Relaxed structures from a DFT study of the reaction GaCH3(g) + H* → GaH(CH3)* (insertion in a surface bond) at a surface P atom on H-covered InP(001)-2×2

They can include metastable forms and reference structures, such as a clean host or a free molecule. Learned potentials proposed many of the starting structures, and made any amorphous part.

A slab (CGaH19In24P32), relaxed in r2SCAN+rVV10 with the first 28 atoms held:
77
Lattice="11.7716 0 0 0 11.7716 0 0 0 27.5" pbc="T T F"
H 0.703 0.703 6
H 6.588 0.703 6
H 2.24 2.24 6
H 8.126 2.24 6
H 5.183 5.183 6
H 11.069 5.183 6
H 0.703 6.588 6
H 6.588 6.588 6
H 2.24 8.126 6
H 8.126 8.126 6
H 5.183 11.069 6
H 11.069 11.069 6
P 1.472 1.472 6.929
P 7.357 1.472 6.929
P 4.414 4.414 6.929
P 10.3 4.414 6.929
P 1.472 7.357 6.929
P 7.357 7.357 6.929
P 4.414 10.3 6.929
P 10.3 10.3 6.929
In 2.943 0 8.4
In 8.829 0 8.4
In 0 2.943 8.4
In 5.886 2.943 8.4
In 2.943 5.886 8.4
In 8.829 5.886 8.4
In 0 8.829 8.4
In 5.886 8.829 8.4
P 4.465 1.451 9.885
P 10.236 1.562 9.871
P 7.449 4.35 9.863
P 1.455 4.463 9.866
P 10.355 7.337 9.883
P 4.349 7.45 9.872
P 1.563 10.236 9.867
P 7.338 10.35 9.867
In 0.04 0.033 11.143
In 5.917 5.908 11.136
In 2.992 3.004 11.226
In 8.887 8.897 11.218
In 5.932 0.023 11.486
In 8.892 3.018 11.524
In 0.052 5.909 11.482
In 3.006 8.904 11.531
P 7.38 7.394 12.542
P 1.481 1.523 12.565
P 4.471 4.474 12.588
P 10.356 10.368 12.588
P 7.41 1.515 13.054
P 10.368 4.461 13.081
P 1.536 7.385 13.061
P 4.47 10.356 13.096
In 8.786 6.146 14.24
In 9.136 0.012 14.297
In 2.913 0.31 14.269
In 0.121 2.759 14.341
In 5.695 3.042 14.277
In 3.25 5.862 14.318
In 5.992 8.61 14.285
In 11.619 8.95 14.257
P 8.123 9.636 15.445
P 2.293 3.695 15.477
P 6.655 5.198 15.468
P 0.773 11.1 15.467
P 9.68 8.06 15.723
P 10.983 0.887 15.847
P 3.855 2.128 15.807
P 5.109 6.773 15.842
H 11.39 5.616 16.039
H 10.399 4.254 16.63
H 1.962 4.007 16.815
H 6.992 4.871 16.806
H 7.815 9.897 16.802
H 1.106 10.759 16.799
C 10.816 5.235 16.893
H 11.51 5.069 17.724
Ga 9.29 6.437 17.698

A slab (CGaH19In24P32), relaxed in r2SCAN+rVV10 with the first 28 atoms held:
77
Lattice="11.7716 0 0 0 11.7716 0 0 0 27.5" pbc="T T F"
H 0.703 0.703 6
H 6.588 0.703 6
H 2.24 2.24 6
H 8.126 2.24 6
H 5.183 5.183 6
H 11.069 5.183 6
H 0.703 6.588 6
H 6.588 6.588 6
H 2.24 8.126 6
H 8.126 8.126 6
H 5.183 11.069 6
H 11.069 11.069 6
P 1.472 1.472 6.929
P 7.357 1.472 6.929
P 4.414 4.414 6.929
P 10.3 4.414 6.929
P 1.472 7.357 6.929
P 7.357 7.357 6.929
P 4.414 10.3 6.929
P 10.3 10.3 6.929
In 2.943 0 8.4
In 8.829 0 8.4
In 0 2.943 8.4
In 5.886 2.943 8.4
In 2.943 5.886 8.4
In 8.829 5.886 8.4
In 0 8.829 8.4
In 5.886 8.829 8.4
P 4.467 1.45 9.882
P 10.236 1.563 9.87
P 7.448 4.35 9.863
P 1.453 4.465 9.867
P 10.353 7.338 9.884
P 4.349 7.45 9.873
P 1.563 10.235 9.866
P 7.34 10.348 9.865
In 0.029 0.022 11.14
In 5.923 5.915 11.137
In 3.001 3.011 11.218
In 8.893 8.904 11.224
In 5.934 0.022 11.481
In 8.888 3.015 11.525
In 0.049 5.912 11.486
In 3.005 8.903 11.533
P 1.497 1.507 12.543
P 7.391 7.394 12.542
P 4.472 4.484 12.588
P 10.344 10.382 12.604
P 7.413 1.506 13.049
P 10.359 4.465 13.086
P 1.518 7.404 13.062
P 4.489 10.342 13.096
In 2.902 0.265 14.249
In 0.099 2.718 14.283
In 5.736 3.067 14.256
In 3.244 5.89 14.297
In 8.809 6.185 14.263
In 6.02 8.605 14.303
In 11.569 8.938 14.279
In 9.097 11.758 14.346
P 2.228 3.745 15.444
P 6.671 5.215 15.469
P 8.171 9.573 15.474
P 0.766 11.094 15.466
P 3.802 2.186 15.727
P 10.984 0.889 15.844
P 5.1 6.765 15.841
P 9.733 8.007 15.804
H 6.247 0.498 15.993
H 7.609 1.357 16.757
H 1.944 4.034 16.801
H 7.018 4.899 16.806
H 7.843 9.891 16.811
H 1.119 10.773 16.799
C 6.584 0.996 16.909
H 6.628 0.243 17.705
Ga 5.423 2.562 17.701

A slab (CGaH19In24P32), relaxed in r2SCAN+rVV10 with the first 28 atoms held:
77
Lattice="11.7716 0 0 0 11.7716 0 0 0 27.5" pbc="T T F"
H 0.703 0.703 6
H 6.588 0.703 6
H 2.24 2.24 6
H 8.126 2.24 6
H 5.183 5.183 6
H 11.069 5.183 6
H 0.703 6.588 6
H 6.588 6.588 6
H 2.24 8.126 6
H 8.126 8.126 6
H 5.183 11.069 6
H 11.069 11.069 6
P 1.472 1.472 6.929
P 7.357 1.472 6.929
P 4.414 4.414 6.929
P 10.3 4.414 6.929
P 1.472 7.357 6.929
P 7.357 7.357 6.929
P 4.414 10.3 6.929
P 10.3 10.3 6.929
In 2.943 0 8.4
In 8.829 0 8.4
In 0 2.943 8.4
In 5.886 2.943 8.4
In 2.943 5.886 8.4
In 8.829 5.886 8.4
In 0 8.829 8.4
In 5.886 8.829 8.4
P 4.467 1.45 9.882
P 10.237 1.561 9.871
P 7.449 4.349 9.863
P 1.452 4.465 9.867
P 10.352 7.339 9.884
P 4.349 7.449 9.873
P 1.563 10.235 9.867
P 7.34 10.347 9.866
In 0.028 0.018 11.142
In 5.925 5.915 11.136
In 3 3.011 11.216
In 8.891 8.904 11.226
In 5.935 0.022 11.481
In 8.889 3.015 11.522
In 0.049 5.912 11.485
In 3.004 8.902 11.531
P 1.498 1.506 12.543
P 7.389 7.393 12.546
P 4.468 4.487 12.586
P 10.34 10.383 12.607
P 7.413 1.506 13.047
P 10.359 4.463 13.085
P 1.517 7.404 13.062
P 4.489 10.34 13.096
In 2.898 0.259 14.248
In 5.733 3.066 14.247
In 0.098 2.717 14.28
In 3.244 5.893 14.296
In 8.808 6.182 14.264
In 6.02 8.605 14.307
In 11.567 8.935 14.279
In 9.093 11.759 14.351
P 2.227 3.745 15.443
P 6.667 5.21 15.468
P 8.174 9.569 15.476
P 0.762 11.094 15.467
P 3.8 2.185 15.719
P 10.983 0.891 15.845
P 5.098 6.762 15.843
P 9.734 8.002 15.806
H 6.231 0.466 15.995
H 7.598 1.424 16.63
H 1.94 4.031 16.8
H 7.011 4.889 16.804
H 7.843 9.883 16.813
H 1.118 10.777 16.8
C 6.61 1.009 16.869
H 6.758 0.287 17.68
Ga 5.425 2.534 17.708
